Relaxed crystal structures

Ge5Te6 (R-3m), relaxed in r2SCAN+D4:
{"group": "R-3m", "cell": {"a": 4.068, "c": 63.561}, "sites": [["Ge", "3a", 0, 0, 0], ["Ge", "6c", 0, 0, 0.2761], ["Ge", "6c", 0, 0, 0.4518], ["Te", "6c", 0, 0, 0.0816], ["Te", "6c", 0, 0, 0.1917], ["Te", "6c", 0, 0, 0.3601]]}

Sc4GeTe4 (C2/m), relaxed in r2SCAN+D4:
{"group": "C2/m", "cell": {"a": 13.614, "b": 4.062, "c": 10.029, "beta": 120.23}, "sites": [["Sc", "4i", 0.1913, 0, 0.2888], ["Sc", "4i", 0.4108, 0, 0.0923], ["Ge", "2a", 0, 0, 0], ["Te", "4i", 0.1951, 0, 0.7996], ["Te", "4i", 0.3982, 0, 0.5976]]}

Ge5Te6 (C2/m), relaxed in r2SCAN+D4:
{"group": "C2/m", "cell": {"a": 7.106, "b": 12.488, "c": 7.117, "beta": 109.84}, "sites": [["Ge", "4g", 0, 0.1574, 0], ["Ge", "2c", 0, 0, 0.5], ["Ge", "4h", 0, 0.3163, 0.5], ["Te", "4i", 0.2512, 0, 0.2521], ["Te", "8j", 0.2453, 0.3349, 0.2456]]}

Sc4GeTe4 (P-3m1), relaxed in r2SCAN+D4:
{"group": "P-3m1", "cell": {"a": 4.064, "c": 16.941}, "sites": [["Ge", "1a", 0, 0, 0], ["Sc", "2d", "1/3", "2/3", 0.0843], ["Te", "2d", "2/3", "1/3", 0.1953], ["Sc", "2c", 0, 0, 0.3084], ["Te", "2d", "1/3", "2/3", 0.4007]]}
